Relaxed structures: P213 FeSi(110) on I-42m Cu2ZnSiTe4(110)

2 cells of FeSi(110) on 1 of Cu2ZnSiTe4(110), with [1-1-1] along [1-11]; the film is strained by −4.3% and −4.8% in the plane and +3.6% along its normal. The learned potential PET-MAD placed the film on the substrate, for up to three pairs of terminations. DFT then relaxed up to 6 Å on each side of the interface, with the rest of the substrate held and the rest of the film rigid, and the same atoms of each slab alone.

The interface (12 Cu, 64 Fe, 70 Si, 24 Te and 6 Zn atoms), relaxed in r2SCAN+rVV10:
176
Lattice="7.2658 0 0 -2.39 6.8615 0 0 0 64.8" pbc="T T F"
Te 6.455 0.955 6.728
Cu 4.232 0.491 7.504
Te 5.097 4.313 8.657
Si 4.808 6.844 8.858
Te 2.399 0.799 9.058
Zn 2.889 3.329 9.524
Cu 5.925 3.469 10.928
Te 6.083 0.899 10.993
Cu 3.716 0.01 11.1
Te 1.147 4.329 11.172
Zn 0 0 13.171
Te 2.51 0.881 13.171
Si 2.438 3.431 13.171
Te 4.87 4.201 13.171
Te 1.186 4.321 15.208
Cu 3.633 0 15.276
Te 6.014 0.89 15.344
Cu -1.195 3.431 15.276
Si 0 0 17.38
Te 2.432 0.77 17.38
Zn 2.438 3.431 17.38
Te 4.948 4.312 17.38
Te 6.014 0.89 19.417
Cu 3.633 0 19.484
Cu -1.195 3.431 19.484
Te 1.186 4.321 19.552
Zn 0 0 21.589
Te 2.51 0.881 21.589
Si 2.438 3.431 21.589
Te 4.87 4.201 21.589
Te 1.186 4.321 23.625
Cu 3.633 0 23.693
Cu -1.195 3.431 23.693
Te 6.014 0.89 23.761
Si 0 0 25.797
Te 2.432 0.77 25.797
Zn 2.438 3.431 25.797
Te 4.948 4.312 25.797
Te 1.087 4.377 27.754
Cu 3.704 0.068 27.885
Te 6.154 0.78 27.948
Cu 5.975 3.338 27.959
Si 2.49 3.521 29.66
Te 2.59 1.014 30.086
Te 4.881 4.04 30.236
Te 0.843 4.67 31.194
Zn 0.525 0.316 31.61
Cu 4.466 1.823 32.097
Si -0.434 2.573 32.935
Si 2.133 6.038 32.936
Si 2.151 1.749 33.3
Fe 6.261 0.424 33.423
Si 4.541 5.18 33.361
Fe 1.424 3.8 33.474
Fe -1.045 6.682 34.139
Fe 3.74 3.247 34.187
Fe 3.813 0.707 34.364
Fe -1.043 4.136 34.394
Si 5.435 2.045 35.026
Si 0.61 5.467 35.001
Fe 0.345 2.041 35.084
Fe 2.79 5.473 35.081
Si 4.567 6.846 35.631
Si 2.109 3.43 35.676
Si 2.119 0.838 36.025
Si 4.562 4.279 36.041
Si 4.518 0.097 36.62
Si -0.315 3.529 36.623
Fe 3.832 2.161 36.671
Fe -0.989 5.598 36.679
Fe 6.242 1.559 37.372
Fe 1.41 4.99 37.372
Fe 1.409 2.408 37.543
Fe 3.849 5.847 37.536
Si 0.587 0.316 38.268
Fe 2.762 0.331 38.258
Si 3.023 3.75 38.268
Fe 5.196 3.761 38.258
Si 4.536 1.711 38.836
Si -0.292 5.142 38.836
Si -0.297 2.562 39.257
Si 2.141 5.992 39.257
Si 2.129 1.806 39.826
Si 4.567 5.237 39.826
Fe 6.248 0.434 39.86
Fe 1.42 3.865 39.86
Fe 3.832 3.275 40.577
Fe -0.996 6.706 40.577
Fe 3.829 0.693 40.736
Fe -0.999 4.124 40.736
Fe 0.35 2.045 41.452
Si 5.439 2.03 41.485
Si 0.611 5.461 41.485
Fe 2.788 5.476 41.452
Si 2.122 3.426 42.057
Si 4.559 6.857 42.057
Si 2.117 0.846 42.478
Si 4.555 4.277 42.478
Si 4.543 0.091 43.048
Si -0.285 3.521 43.048
Fe 3.834 2.149 43.081
Fe -0.994 5.58 43.081
Fe 6.246 1.56 43.799
Fe 1.418 4.99 43.799
Fe 1.415 2.409 43.958
Fe 3.853 5.84 43.958
Si 0.587 0.315 44.707
Fe 2.764 0.329 44.673
Si 3.025 3.745 44.707
Fe 5.202 3.76 44.673
Si 4.536 1.711 45.279
Si -0.292 5.142 45.279
Si -0.297 2.562 45.7
Si 2.141 5.992 45.7
Fe 6.248 0.434 46.303
Si 2.129 1.806 46.269
Fe 1.42 3.865 46.303
Si 4.567 5.237 46.269
Fe 3.832 3.275 47.02
Fe -0.996 6.706 47.02
Fe 3.829 0.693 47.179
Fe -0.999 4.124 47.179
Fe 0.35 2.045 47.895
Si 5.439 2.03 47.928
Si 0.611 5.461 47.928
Fe 2.788 5.476 47.895
Si 2.122 3.426 48.5
Si 4.559 6.857 48.5
Si 2.117 0.846 48.921
Si 4.555 4.277 48.921
Si 4.543 0.091 49.491
Fe 3.834 2.149 49.524
Si -0.285 3.521 49.491
Fe -0.994 5.58 49.524
Fe 6.246 1.56 50.242
Fe 1.418 4.99 50.242
Fe 1.415 2.409 50.401
Fe 3.853 5.84 50.401
Si 0.587 0.315 51.15
Fe 2.764 0.329 51.116
Si 3.025 3.745 51.15
Fe 5.202 3.76 51.116
Si 4.536 1.711 51.722
Si -0.292 5.142 51.722
Si -0.297 2.562 52.143
Si 2.141 5.992 52.143
Fe 6.25 0.437 52.742
Si 2.127 1.805 52.701
Fe 1.422 3.868 52.742
Si 4.565 5.236 52.701
Fe 3.825 3.272 53.436
Fe -1.003 6.702 53.436
Fe 3.83 0.69 53.614
Fe -0.998 4.121 53.614
Fe 0.366 2.051 54.316
Fe 2.804 5.482 54.316
Si 5.454 2.024 54.356
Si 0.626 5.455 54.356
Si 6.94 0.005 54.946
Si 2.112 3.436 54.946
Si 2.132 0.829 55.315
Si 4.57 4.26 55.315
Fe 3.822 2.155 55.884
Fe -1.006 5.586 55.884
Si 4.574 0.088 56.002
Si -0.253 3.518 56.002
Fe 6.234 1.55 56.612
Fe 1.406 4.981 56.612
Fe 1.443 2.327 56.803
Fe 3.881 5.758 56.803
Fe 2.806 0.34 57.478
Fe 5.244 3.77 57.478
Si 0.589 0.312 57.56
Si 3.026 3.743 57.56
Si 4.494 1.713 58.079
Si -0.334 5.144 58.079

The strained slab of P213 FeSi(110) alone (64 Fe and 64 Si atoms), relaxed in r2SCAN+rVV10:
128
Lattice="7.2658 0 0 -2.39 6.8615 0 0 0 38.4" pbc="T T F"
Si -0.312 2.542 6.589
Si 2.126 5.973 6.589
Si 2.042 1.79 7.062
Si 4.48 5.221 7.062
Fe 6.253 0.467 7.215
Fe 1.425 3.898 7.215
Fe 3.712 3.255 7.89
Fe -1.116 6.686 7.89
Fe 3.767 0.713 8.046
Fe -1.061 4.144 8.046
Si 5.413 2.062 8.693
Si 0.586 5.493 8.693
Fe 0.326 2.058 8.819
Fe 2.764 5.489 8.819
Si 6.903 0.018 9.378
Si 2.075 3.449 9.378
Si 2.092 0.862 9.735
Si 4.53 4.293 9.735
Si 4.479 0.113 10.328
Si -0.349 3.544 10.328
Fe 3.807 2.177 10.373
Fe -1.021 5.608 10.373
Fe 6.205 1.572 11.086
Fe 1.377 5.003 11.086
Fe 1.379 2.423 11.257
Fe 3.817 5.854 11.257
Si 0.556 0.33 11.979
Fe 2.73 0.343 11.967
Si 2.994 3.761 11.979
Fe 5.168 3.774 11.967
Si 4.504 1.722 12.547
Si -0.324 5.153 12.547
Si -0.329 2.573 12.968
Si 2.109 6.003 12.968
Si 2.098 1.817 13.538
Si 4.536 5.248 13.538
Fe 6.217 0.445 13.571
Fe 1.389 3.876 13.571
Fe 3.8 3.286 14.289
Fe -1.028 6.717 14.289
Fe 3.797 0.705 14.447
Fe -1.031 4.135 14.447
Si 5.407 2.041 15.197
Fe 0.318 2.056 15.163
Si 0.58 5.472 15.197
Fe 2.756 5.487 15.163
Si 6.918 0.007 15.768
Si 2.09 3.438 15.768
Si 2.085 0.857 16.189
Si 4.523 4.288 16.189
Si 4.512 0.102 16.759
Fe 3.803 2.16 16.793
Si -0.316 3.533 16.759
Fe -1.025 5.591 16.793
Fe 6.214 1.571 17.51
Fe 1.386 5.001 17.51
Fe 1.383 2.42 17.669
Fe 3.821 5.851 17.669
Si 0.556 0.326 18.418
Fe 2.732 0.341 18.384
Si 2.993 3.757 18.418
Fe 5.17 3.771 18.384
Si 4.504 1.722 18.99
Si -0.324 5.153 18.99
Si -0.329 2.573 19.411
Si 2.109 6.003 19.411
Fe 6.217 0.445 20.014
Si 2.098 1.817 19.981
Fe 1.389 3.876 20.014
Si 4.536 5.248 19.981
Fe 3.8 3.286 20.732
Fe -1.028 6.717 20.732
Fe 3.797 0.705 20.89
Fe -1.031 4.135 20.89
Si 5.407 2.041 21.64
Fe 0.318 2.056 21.606
Si 0.58 5.472 21.64
Fe 2.756 5.487 21.606
Si 6.918 0.007 22.211
Si 2.09 3.438 22.211
Si 2.085 0.857 22.632
Si 4.523 4.288 22.632
Si 4.512 0.102 23.202
Fe 3.803 2.16 23.236
Si -0.316 3.533 23.202
Fe -1.025 5.591 23.236
Fe 6.214 1.571 23.953
Fe 1.386 5.001 23.953
Fe 1.383 2.42 24.112
Fe 3.821 5.851 24.112
Fe 2.732 0.341 24.827
Fe 5.17 3.771 24.827
Si 0.556 0.326 24.861
Si 2.993 3.757 24.861
Si 4.504 1.722 25.433
Si -0.324 5.153 25.433
Si -0.329 2.573 25.854
Si 2.109 6.003 25.854
Si 2.095 1.816 26.413
Si 4.533 5.247 26.413
Fe 6.218 0.448 26.454
Fe 1.39 3.879 26.454
Fe 3.794 3.283 27.148
Fe -1.034 6.714 27.148
Fe 3.799 0.701 27.326
Fe -1.029 4.132 27.326
Fe 0.335 2.062 28.027
Fe 2.773 5.493 28.027
Si 5.423 2.036 28.067
Si 0.595 5.466 28.067
Si 6.909 0.017 28.657
Si 2.081 3.447 28.657
Si 2.101 0.84 29.026
Si 4.538 4.271 29.026
Fe 3.791 2.166 29.595
Fe -1.037 5.597 29.595
Si 4.543 0.099 29.713
Si -0.285 3.53 29.713
Fe 6.202 1.562 30.323
Fe 1.374 4.992 30.323
Fe 1.411 2.338 30.514
Fe 3.849 5.769 30.514
Fe 2.775 0.351 31.189
Fe 5.213 3.781 31.189
Si 0.557 0.323 31.271
Si 2.995 3.754 31.271
Si 4.463 1.724 31.79
Si -0.365 5.155 31.79
